Relaxed point defects in InGa3N4 (Cm)

Each is one defect in a periodic cell, named by the atoms that it adds and removes. Nearby atoms may have rearranged, and its site needn't be the most stable one. Unless it was free, the lattice is the bulk crystal's, which may come from another functional.

In in place of one N atom (Ga27In10N35, charge -1, atomic moments summing to 0.7 μB), loosely relaxed in r2SCAN:
72
Lattice="0 -9.7983 0 9.4129 0 5.0261 -8.6813 -4.8991 5.0246" pbc="T T T"
In 0.002 -6.488 0.032
In -0.001 -3.311 0.03
N 1.857 -6.505 1.013
N 1.853 -3.303 1.011
N -1.534 -6.522 1.473
N -1.535 -3.273 1.475
N -1.449 -9.796 1.68
Ga 4.238 -9.804 2.341
Ga 4.664 -6.549 2.501
Ga 4.667 -3.249 2.499
Ga -1.367 -8.098 2.61
Ga -1.345 -4.898 2.557
Ga -1.365 -1.696 2.609
Ga 1.231 -9.802 2.825
Ga 1.454 -6.536 2.925
Ga -4.562 -4.903 2.931
Ga 1.456 -3.27 2.923
Ga -4.624 -11.474 3.019
Ga -4.628 -8.122 3.025
N 0.405 -8.127 3.438
N 0.407 -1.68 3.441
N -5.612 -9.802 3.519
In 6.331 -9.806 3.495
N -5.617 -6.495 3.468
N 6.457 -6.491 3.455
N 0.446 -4.902 3.461
N -5.611 -3.304 3.471
N 6.46 -3.313 3.455
N 2.896 -9.794 3.708
N 3.205 -6.541 3.744
N 3.208 -3.254 3.743
N -2.863 -11.466 3.799
N -2.863 -8.13 3.801
N -2.823 -4.901 3.771
In 9.202 -9.8 4.945
In 3.467 -11.365 4.976
In -2.618 -9.798 5.029
In 3.47 -8.226 4.979
In 3.42 -4.898 5.017
In -2.654 -13.091 5.119
In -2.651 -6.505 5.124
Ga -5.99 -13.058 5.406
Ga 0.275 -11.398 5.407
Ga 0.277 -8.21 5.401
Ga -5.994 -6.548 5.4
Ga -5.846 -9.802 5.502
Ga 6.209 -6.542 5.491
Ga 0.213 -4.903 5.452
Ga 6.209 -3.256 5.49
Ga 6.198 -9.79 5.889
N -0.665 -6.604 5.897
N -0.672 -3.205 5.906
N -0.719 -9.803 5.991
N -6.929 -4.903 5.955
N 5.28 -4.898 6.033
N 5.225 -11.494 6.173
N 5.221 -8.094 6.18
N -4.334 -13.006 6.384
N -4.34 -6.598 6.376
N 1.92 -11.418 6.457
N -4.16 -9.799 6.486
N 1.92 -8.183 6.455
N 1.878 -4.899 6.467
Ga 2.057 -9.799 7.545
Ga 2.105 -6.543 7.499
Ga 2.108 -3.258 7.504
Ga -0.971 -12.835 7.815
Ga -0.973 -6.761 7.804
Ga -1.202 -9.801 7.907
N 0.536 -9.8 8.727
N 0.683 -12.981 8.755
N 0.682 -6.619 8.751
